Relaxed structures from a DFT study of Cl2 adsorbed on bare MgO(100)

They can include metastable forms and reference structures, such as a clean host or a free molecule. Learned potentials proposed many of the starting structures, and made any amorphous part.

A slab (Cl2Mg48O48), relaxed in r2SCAN+rVV10 with the first 32 atoms held:
98
Lattice="11.8655 0 0 0 11.8655 0 0 0 21" pbc="T T F"
O 1.464 1.476 5
O 4.431 1.476 5
O 7.397 1.476 5
O 10.364 1.476 5
Mg 2.948 2.96 5.04
Mg 5.915 2.96 5.04
Mg 8.881 2.96 5.04
Mg 11.847 2.96 5.04
O 1.464 4.442 5
O 4.431 4.442 5
O 7.397 4.442 5
O 10.364 4.442 5
Mg 2.948 5.926 5.04
Mg 5.915 5.926 5.04
Mg 8.881 5.926 5.04
Mg 11.847 5.926 5.04
O 1.464 7.408 5
O 4.431 7.408 5
O 7.397 7.408 5
O 10.364 7.408 5
Mg 2.948 8.892 5.04
Mg 5.915 8.892 5.04
Mg 8.881 8.892 5.04
Mg 11.847 8.892 5.04
O 1.464 10.375 5
O 4.431 10.375 5
O 7.397 10.375 5
O 10.364 10.375 5
Mg 2.948 11.859 5.04
Mg 5.915 11.859 5.04
Mg 8.881 11.859 5.04
Mg 11.847 11.859 5.04
Mg 1.465 1.478 7.09
Mg 4.432 1.477 7.125
Mg 7.397 1.476 7.12
Mg 10.363 1.477 7.125
O 2.943 2.954 7.127
O 5.913 2.959 7.12
O 8.882 2.959 7.12
O 11.851 2.954 7.127
Mg 1.465 4.443 7.125
Mg 4.433 4.445 7.12
Mg 7.397 4.443 7.122
Mg 10.361 4.445 7.12
O 2.948 5.925 7.12
O 5.915 5.926 7.119
O 8.88 5.926 7.119
O 11.846 5.925 7.12
Mg 1.465 7.408 7.12
Mg 4.432 7.408 7.121
Mg 7.397 7.408 7.12
Mg 10.363 7.408 7.121
O 2.948 8.893 7.12
O 5.915 8.892 7.119
O 8.88 8.892 7.119
O 11.847 8.893 7.12
Mg 1.465 10.374 7.124
Mg 4.434 10.372 7.119
Mg 7.397 10.374 7.121
Mg 10.361 10.372 7.119
O 2.943 11.863 7.126
O 5.913 11.858 7.12
O 8.882 11.858 7.12
O 11.852 11.863 7.126
O 1.462 1.469 9.231
O 4.426 1.475 9.234
O 7.397 1.476 9.237
O 10.369 1.475 9.236
Mg 2.975 2.987 9.219
Mg 5.918 2.959 9.205
Mg 8.876 2.959 9.205
Mg 11.819 2.987 9.216
O 1.464 4.438 9.231
O 4.436 4.447 9.236
O 7.397 4.442 9.238
O 10.359 4.447 9.236
Mg 2.948 5.929 9.205
Mg 5.915 5.927 9.204
Mg 8.879 5.927 9.204
Mg 11.847 5.93 9.205
O 1.465 7.409 9.237
O 4.431 7.409 9.237
O 7.397 7.409 9.238
O 10.364 7.409 9.237
Mg 2.948 8.887 9.205
Mg 5.916 8.89 9.204
Mg 8.879 8.89 9.204
Mg 11.847 8.887 9.205
O 1.464 10.381 9.238
O 4.435 10.37 9.236
O 7.397 10.375 9.237
O 10.359 10.371 9.236
Mg 2.976 11.83 9.212
Mg 11.819 11.83 9.21
Mg 5.918 11.858 9.204
Mg 8.876 11.858 9.205
Cl 1.518 1.625 11.452
Cl 1.585 1.809 13.582

A slab (Cl2Mg48O48), relaxed in r2SCAN+rVV10 with the first 32 atoms held:
98
Lattice="11.8655 0 0 0 11.8655 0 0 0 21" pbc="T T F"
O 1.464 1.476 5
O 4.431 1.476 5
O 7.397 1.476 5
O 10.364 1.476 5
Mg 2.948 2.96 5.04
Mg 5.915 2.96 5.04
Mg 8.881 2.96 5.04
Mg 11.847 2.96 5.04
O 1.464 4.442 5
O 4.431 4.442 5
O 7.397 4.442 5
O 10.364 4.442 5
Mg 2.948 5.926 5.04
Mg 5.915 5.926 5.04
Mg 8.881 5.926 5.04
Mg 11.847 5.926 5.04
O 1.464 7.408 5
O 4.431 7.408 5
O 7.397 7.408 5
O 10.364 7.408 5
Mg 2.948 8.892 5.04
Mg 5.915 8.892 5.04
Mg 8.881 8.892 5.04
Mg 11.847 8.892 5.04
O 1.464 10.375 5
O 4.431 10.375 5
O 7.397 10.375 5
O 10.364 10.375 5
Mg 2.948 11.859 5.04
Mg 5.915 11.859 5.04
Mg 8.881 11.859 5.04
Mg 11.847 11.859 5.04
Mg 1.465 1.477 7.125
Mg 4.433 1.478 7.12
Mg 7.397 1.477 7.121
Mg 10.361 1.479 7.12
O 2.948 2.959 7.119
O 5.915 2.959 7.119
O 8.88 2.959 7.119
O 11.846 2.959 7.119
Mg 1.465 4.442 7.12
Mg 4.432 4.442 7.121
Mg 7.397 4.442 7.12
Mg 10.363 4.442 7.121
O 2.948 5.927 7.12
O 5.915 5.925 7.119
O 8.88 5.925 7.119
O 11.847 5.927 7.12
Mg 1.465 7.408 7.125
Mg 4.434 7.406 7.119
Mg 7.397 7.408 7.121
Mg 10.361 7.406 7.119
O 2.942 8.896 7.126
O 5.913 8.891 7.12
O 8.882 8.892 7.12
O 11.852 8.896 7.126
Mg 1.465 10.377 7.09
Mg 4.432 10.376 7.125
Mg 7.397 10.375 7.12
Mg 10.363 10.376 7.125
O 2.943 11.853 7.127
O 5.914 11.858 7.12
O 8.882 11.858 7.12
O 11.851 11.853 7.127
Mg 2.976 0.021 9.221
Mg 11.819 0.021 9.217
O 1.464 1.472 9.229
O 4.436 1.481 9.236
O 7.397 1.476 9.237
O 10.359 1.48 9.236
Mg 2.947 2.963 9.204
Mg 5.915 2.96 9.204
Mg 8.879 2.96 9.204
Mg 11.848 2.963 9.204
O 1.465 4.443 9.237
O 4.431 4.443 9.237
O 7.397 4.442 9.238
O 10.364 4.442 9.237
Mg 2.948 5.92 9.205
Mg 5.916 5.924 9.204
Mg 8.879 5.924 9.204
Mg 11.847 5.92 9.205
O 1.464 7.414 9.239
O 4.435 7.404 9.236
O 7.397 7.409 9.238
O 10.359 7.404 9.236
Mg 2.976 8.864 9.212
Mg 5.918 8.892 9.204
Mg 8.876 8.892 9.205
Mg 11.819 8.864 9.21
O 1.461 10.366 9.233
O 4.426 10.374 9.233
O 7.397 10.375 9.237
O 10.369 10.374 9.237
Mg 5.918 11.858 9.205
Mg 8.876 11.858 9.205
Cl 1.544 10.567 11.449
Cl 1.643 10.806 13.573

A slab (Cl2Mg48O48), relaxed in r2SCAN+rVV10 with the first 32 atoms held:
98
Lattice="11.8655 0 0 0 11.8655 0 0 0 21" pbc="T T F"
O 1.464 1.476 5
O 4.431 1.476 5
O 7.397 1.476 5
O 10.364 1.476 5
Mg 2.948 2.96 5.04
Mg 5.915 2.96 5.04
Mg 8.881 2.96 5.04
Mg 11.847 2.96 5.04
O 1.464 4.442 5
O 4.431 4.442 5
O 7.397 4.442 5
O 10.364 4.442 5
Mg 2.948 5.926 5.04
Mg 5.915 5.926 5.04
Mg 8.881 5.926 5.04
Mg 11.847 5.926 5.04
O 1.464 7.408 5
O 4.431 7.408 5
O 7.397 7.408 5
O 10.364 7.408 5
Mg 2.948 8.892 5.04
Mg 5.915 8.892 5.04
Mg 8.881 8.892 5.04
Mg 11.847 8.892 5.04
O 1.464 10.375 5
O 4.431 10.375 5
O 7.397 10.375 5
O 10.364 10.375 5
Mg 2.948 11.859 5.04
Mg 5.915 11.859 5.04
Mg 8.881 11.859 5.04
Mg 11.847 11.859 5.04
Mg 1.464 1.477 7.125
Mg 4.434 1.479 7.119
Mg 7.398 1.477 7.121
Mg 10.362 1.478 7.12
O 2.948 2.958 7.12
O 5.915 2.959 7.119
O 8.88 2.959 7.119
O 11.847 2.959 7.12
Mg 1.464 4.442 7.12
Mg 4.432 4.442 7.121
Mg 7.398 4.442 7.12
Mg 10.363 4.442 7.122
O 2.948 5.927 7.12
O 5.915 5.925 7.119
O 8.88 5.925 7.119
O 11.847 5.927 7.12
Mg 1.464 7.408 7.125
Mg 4.434 7.406 7.119
Mg 7.398 7.408 7.121
Mg 10.361 7.406 7.119
O 2.943 8.896 7.126
O 5.913 8.892 7.12
O 8.881 8.891 7.12
O 11.852 8.896 7.126
Mg 1.464 10.376 7.09
Mg 4.432 10.376 7.124
Mg 7.398 10.375 7.12
Mg 10.363 10.376 7.125
O 2.943 11.853 7.126
O 5.913 11.858 7.12
O 8.881 11.859 7.12
O 11.851 11.854 7.127
Mg 2.975 0.021 9.214
Mg 11.819 0.021 9.219
O 1.465 1.471 9.232
O 4.436 1.48 9.236
O 7.397 1.476 9.237
O 10.359 1.48 9.236
Mg 2.948 2.963 9.204
Mg 5.916 2.961 9.204
Mg 8.879 2.961 9.204
Mg 11.847 2.963 9.205
O 1.465 4.442 9.237
O 4.431 4.442 9.237
O 7.397 4.442 9.238
O 10.364 4.442 9.238
Mg 2.948 5.92 9.205
Mg 5.916 5.924 9.204
Mg 8.879 5.924 9.204
Mg 11.847 5.92 9.205
O 1.465 7.414 9.237
O 4.436 7.404 9.236
O 7.397 7.409 9.237
O 10.36 7.404 9.236
Mg 2.976 8.864 9.21
Mg 5.919 8.892 9.205
Mg 8.876 8.892 9.205
Mg 11.819 8.864 9.214
O 1.469 10.37 9.231
O 4.425 10.375 9.237
O 7.397 10.375 9.237
O 10.369 10.374 9.233
Mg 5.919 11.858 9.205
Mg 8.876 11.858 9.205
Cl 1.373 10.482 11.452
Cl 1.26 10.614 13.585

A slab (Cl2Mg48O48), relaxed in r2SCAN+rVV10 with the first 32 atoms held:
98
Lattice="11.8655 0 0 0 11.8655 0 0 0 21" pbc="T T F"
O 1.464 1.476 5
O 4.431 1.476 5
O 7.397 1.476 5
O 10.364 1.476 5
Mg 2.948 2.96 5.04
Mg 5.915 2.96 5.04
Mg 8.881 2.96 5.04
Mg 11.847 2.96 5.04
O 1.464 4.442 5
O 4.431 4.442 5
O 7.397 4.442 5
O 10.364 4.442 5
Mg 2.948 5.926 5.04
Mg 5.915 5.926 5.04
Mg 8.881 5.926 5.04
Mg 11.847 5.926 5.04
O 1.464 7.408 5
O 4.431 7.408 5
O 7.397 7.408 5
O 10.364 7.408 5
Mg 2.948 8.892 5.04
Mg 5.915 8.892 5.04
Mg 8.881 8.892 5.04
Mg 11.847 8.892 5.04
O 1.464 10.375 5
O 4.431 10.375 5
O 7.397 10.375 5
O 10.364 10.375 5
Mg 2.948 11.859 5.04
Mg 5.915 11.859 5.04
Mg 8.881 11.859 5.04
Mg 11.847 11.859 5.04
Mg 1.466 1.475 7.09
Mg 4.431 1.476 7.125
Mg 7.397 1.476 7.12
Mg 10.363 1.476 7.125
O 2.942 2.955 7.127
O 5.913 2.96 7.12
O 8.882 2.959 7.12
O 11.852 2.954 7.126
Mg 1.465 4.443 7.125
Mg 4.434 4.445 7.119
Mg 7.397 4.443 7.121
Mg 10.361 4.446 7.119
O 2.948 5.924 7.12
O 5.914 5.926 7.119
O 8.88 5.926 7.119
O 11.847 5.924 7.12
Mg 1.465 7.409 7.12
Mg 4.432 7.409 7.121
Mg 7.397 7.409 7.12
Mg 10.363 7.409 7.121
O 2.948 8.892 7.12
O 5.915 8.892 7.119
O 8.88 8.892 7.119
O 11.846 8.893 7.12
Mg 1.465 10.375 7.125
Mg 4.433 10.373 7.12
Mg 7.397 10.375 7.121
Mg 10.361 10.373 7.119
O 2.943 11.863 7.127
O 5.914 11.858 7.12
O 8.882 11.859 7.12
O 11.851 11.864 7.126
O 1.456 1.483 9.233
O 4.426 1.477 9.231
O 7.397 1.476 9.237
O 10.369 1.477 9.238
Mg 2.976 2.987 9.215
Mg 5.918 2.959 9.204
Mg 8.875 2.959 9.205
Mg 11.818 2.987 9.209
O 1.464 4.437 9.238
O 4.435 4.447 9.236
O 7.397 4.442 9.237
O 10.359 4.447 9.236
Mg 2.948 5.931 9.205
Mg 5.915 5.927 9.204
Mg 8.879 5.928 9.204
Mg 11.847 5.931 9.205
O 1.464 7.409 9.237
O 4.431 7.409 9.237
O 7.397 7.409 9.238
O 10.364 7.409 9.238
Mg 2.948 8.888 9.205
Mg 5.915 8.891 9.204
Mg 8.879 8.891 9.204
Mg 11.847 8.888 9.204
O 1.464 10.38 9.231
O 4.436 10.371 9.236
O 7.397 10.376 9.237
O 10.359 10.371 9.236
Mg 2.976 11.83 9.222
Mg 11.819 11.83 9.213
Mg 5.918 11.859 9.205
Mg 8.875 11.858 9.205
Cl 1.621 1.341 11.449
Cl 1.816 1.173 13.575
